Relaxed surfaces of NbV3C2 (Imma)

Miller indices refer to the conventional cell with roughly a = 6.1 Å, b = 6.7 Å, c = 7.1 Å. A slab's termination, or an adsorbate's site, needn't be the most stable one. Unless it was free, the lattice is the bulk crystal's, which may come from another functional.

A (010) slab with CO added as an adsorbate (13 C, 6 Nb, 1 O and 18 V atoms), relaxed in RPBE with the first 22 atoms held:
38
Lattice="6.0986 0 0 0 7.0976 0 0 0 24.2376" pbc="T T F"
V 1.525 1.774 6.259
V 4.574 1.774 6.259
C 1.525 5.323 7.38
C 4.574 5.323 7.38
C 3.049 1.633 7.451
C 0 1.916 7.451
Nb 3.049 3.848 7.547
Nb 0 6.799 7.547
V 0 3.967 7.628
V 3.049 6.68 7.628
V 1.525 1.774 8.848
V 4.574 1.774 8.848
V 1.525 5.323 9.515
V 4.574 5.323 9.515
Nb 0 0.27 10.869
V 3.049 0.373 10.869
C 1.525 1.774 10.869
C 4.574 1.774 10.869
V 0 3.176 10.869
Nb 3.049 3.279 10.869
C 0 5.194 10.869
C 3.049 5.453 10.869
V 1.522 5.268 12.224
V 4.575 5.283 12.226
V 4.626 1.828 12.889
V 1.462 1.856 12.892
C 3.062 1.65 14.134
V 6.095 3.965 14.122
V 3.047 6.695 14.099
Nb 6.092 6.82 14.12
Nb 3.043 3.876 14.198
C 6.091 1.92 14.445
C 4.578 5.349 14.365
C 1.51 5.357 14.359
V 1.708 1.769 15.525
V 4.419 1.827 15.554
C 2.937 2.149 16.971
O 4.037 2.22 17.551

A (010) slab with CO added as an adsorbate (13 C, 6 Nb, 1 O and 18 V atoms), relaxed in RPBE with the first 22 atoms held:
38
Lattice="6.0986 0 0 0 7.0976 0 0 0 24.2376" pbc="T T F"
V 1.525 1.774 6.259
V 4.574 1.774 6.259
C 1.525 5.323 7.38
C 4.574 5.323 7.38
C 3.049 1.633 7.451
C 0 1.916 7.451
Nb 3.049 3.848 7.547
Nb 0 6.799 7.547
V 0 3.967 7.628
V 3.049 6.68 7.628
V 1.525 1.774 8.848
V 4.574 1.774 8.848
V 1.525 5.323 9.515
V 4.574 5.323 9.515
Nb 0 0.27 10.869
V 3.049 0.373 10.869
C 1.525 1.774 10.869
C 4.574 1.774 10.869
V 0 3.176 10.869
Nb 3.049 3.279 10.869
C 0 5.194 10.869
C 3.049 5.453 10.869
V 1.512 5.176 12.217
V 4.586 5.176 12.217
V 1.435 1.967 12.894
V 4.664 1.967 12.894
C 3.049 1.658 14.037
V 3.049 6.71 13.953
Nb 0 6.864 14.014
V 0 4.019 14.158
C 1.512 5.42 14.337
C 4.587 5.42 14.337
Nb 3.049 3.917 14.434
C 0 1.942 14.526
V 1.741 1.675 15.508
V 4.357 1.675 15.508
C 3.049 3.134 16.337
O 3.049 2.051 17.109

A (010) slab (12 C, 6 Nb and 18 V atoms), relaxed in RPBE with the first 22 atoms held:
36
Lattice="6.0986 0 0 0 7.0976 0 0 0 24.2376" pbc="T T F"
V 1.525 1.774 6.259
V 4.574 1.774 6.259
C 1.525 5.323 7.38
C 4.574 5.323 7.38
C 3.049 1.633 7.451
C 0 1.916 7.451
Nb 3.049 3.848 7.547
Nb 0 6.799 7.547
V 0 3.967 7.628
V 3.049 6.68 7.628
V 1.525 1.774 8.848
V 4.574 1.774 8.848
V 1.525 5.323 9.515
V 4.574 5.323 9.515
Nb 0 0.27 10.869
V 3.049 0.373 10.869
C 1.525 1.774 10.869
C 4.574 1.774 10.869
V 0 3.176 10.869
Nb 3.049 3.279 10.869
C 0 5.194 10.869
C 3.049 5.453 10.869
V 1.524 5.317 12.226
V 4.575 5.316 12.226
V 1.523 1.779 12.89
V 4.575 1.78 12.891
V 0 3.967 14.11
V 3.049 6.681 14.108
Nb 3.049 3.849 14.2
Nb 0 6.8 14.191
C 3.049 1.634 14.284
C 0 1.916 14.293
C 1.525 5.325 14.361
C 4.574 5.325 14.361
V 1.528 1.774 15.481
V 4.57 1.772 15.481
